Relaxed structures from a DFT study of the aqueous cleavage of the Si-Ge bond of SiH(OH)2-GeH3 (a cluster model of SiGe) by HF2⁻; 3 further explicit waters

They can include metastable forms and fragments. Learned potentials proposed many of the starting structures.

The reactants' complex (2 F, 1 Ge, 13 H, 5 O and 1 Si atoms, charge -1, singlet), relaxed in B3LYP-D4 in a continuum of water:
22
pbc="F F F"
O -1.993 1.207 1.21
Si -0.583 1.114 2.059
O -0.221 -0.408 2.566
Ge 1.215 2.048 0.768
F -2.082 -0.036 -1.084
F -2.062 -2.288 -0.545
O 0.022 0.114 -2.704
O 0.389 -2.239 0.732
O 1.969 -1.108 -1.217
H -2.034 0.774 0.315
H -0.818 1.899 3.293
H 0.045 -1.092 1.884
H 1.545 3.48 1.252
H 2.517 1.223 0.886
H 0.87 2.151 -0.733
H 1.299 -0.641 -1.778
H -0.784 0.089 -2.13
H -2.092 -1.27 -0.796
H 0.983 -1.845 0.046
H -0.209 -0.414 -3.483
H 2.495 -0.399 -0.816
H -0.469 -2.36 0.275

The products' complex (2 F, 1 Ge, 13 H, 5 O and 1 Si atoms, charge -1, singlet), relaxed in B3LYP-D4 in a continuum of water:
22
pbc="F F F"
O 1.522 0.281 -1.05
Si 0.72 1.681 -1.139
O -0.44 1.725 -2.277
Ge 2.405 0.043 2.523
F 0.005 1.962 0.299
F 0.217 -1.833 -1.297
O -0.98 -1.69 1.014
O -3.129 -0.28 0.08
O -1.816 -0.543 -2.377
H 1.022 -0.605 -1.15
H 1.653 2.794 -1.342
H 2.747 -1.181 1.657
H 0.881 0.127 2.717
H 3.078 -0.1 3.901
H 2.906 1.325 1.838
H -2.367 -0.745 0.513
H -0.482 -1.778 0.154
H -0.399 -1.169 1.589
H -3.053 0.643 0.365
H -1.082 -1.126 -2.047
H -2.395 -0.436 -1.587
H -1.012 0.903 -2.384

An intermediate (2 F, 1 Ge, 13 H, 5 O and 1 Si atoms, charge -1, singlet), relaxed in B3LYP-D4 in a continuum of water:
22
pbc="F F F"
O 0.484 0.789 -0.299
Si -0.361 -0.638 -0.573
O -1.46 0.193 -1.793
Ge -2.206 -1.122 0.886
F 0.706 -1.581 0.51
F -0.651 0.779 -3.936
O 1.392 2.129 -2.567
O 2.255 1.12 1.802
O 1.238 -1.103 3.099
H 1.149 0.806 0.429
H 0.064 -1.521 -1.687
H -1.98 0.937 -1.451
H -3.403 -0.15 0.718
H -2.781 -2.541 0.64
H -1.819 -1.083 2.387
H -1.03 0.507 -2.96
H 1.119 1.702 -1.722
H 0.761 1.751 -3.21
H 1.975 0.377 2.389
H 3.179 0.93 1.583
H 0.961 -1.378 2.196
H 0.408 -0.905 3.559

An intermediate (2 F, 1 Ge, 13 H, 5 O and 1 Si atoms, charge -1, singlet), relaxed in B3LYP-D4 in a continuum of water:
22
pbc="F F F"
O 2.013 2.035 -0.784
Si 1.623 1.117 -2.054
O 0.286 0.204 -1.831
Ge -2.05 1.229 0.214
F 2.784 0.018 -2.333
F 1.757 -1.439 1.561
O 1.374 1.256 1.653
O -2.08 -2.474 0.467
O 0.474 -2.108 -0.33
H 1.792 1.738 0.153
H 1.576 1.957 -3.255
H -0.489 0.595 -1.3
H -1.396 1.615 1.63
H -3.186 2.346 0.288
H -2.976 0.075 0.843
H -2.144 -2.908 1.333
H 0.404 1.369 1.687
H 1.514 0.283 1.683
H -2.425 -1.569 0.617
H 1.187 -1.744 0.725
H -0.464 -2.27 -0.034
H 0.425 -1.326 -0.931
